Relaxed point defects in TiNTaC (P4/mmm)

Each is one defect in a periodic cell, named by the atoms that it adds and removes. Nearby atoms may have rearranged, and its site needn't be the most stable one. Unless it was free, the lattice is the bulk crystal's, which may come from another functional.

One interstitial H atom (C8HN8Ta8Ti8), relaxed in r2SCAN with the lattice free:
33
Lattice="-6.186 0 -4.3355 -0.0137 6.2175 4.3551 0.0137 6.2175 -4.3551" pbc="T T T"
C -6.175 6.187 -6.499
Ta -4.687 7.645 -6.45
N -1.532 7.758 -4.35
Ti -6.127 3.092 -4.317
N -4.616 4.64 -4.324
Ti -3.092 6.163 -4.334
Ti -0.013 6.186 -4.345
N -4.63 7.746 -4.327
Ti -3.073 9.31 -4.285
N -4.63 10.873 -4.327
H -3.906 3.092 -2.878
C -6.165 3.092 -2.151
C 0.004 3.092 -2.167
C -3.087 6.198 -2.158
Ta -4.627 7.779 -2.172
Ta -1.55 7.758 -2.196
C -3.075 9.31 -2.187
Ta -4.627 10.84 -2.172
C -3.087 12.421 -2.158
C -3.06 3.092 -2.149
Ta -1.495 4.678 -2.144
Ta -4.701 4.757 -2.094
C -6.188 6.215 -2.144
Ti -2.965 9.31 -0.133
N -1.546 4.644 0.005
Ti -3.106 6.238 0.021
Ti -0.027 6.216 0.01
N -4.63 7.762 0.031
N -1.535 7.757 0.008
Ti -0.002 9.31 -0.002
N -1.535 10.863 0.008
Ta -1.563 4.643 2.159
Ta -1.509 7.723 2.211
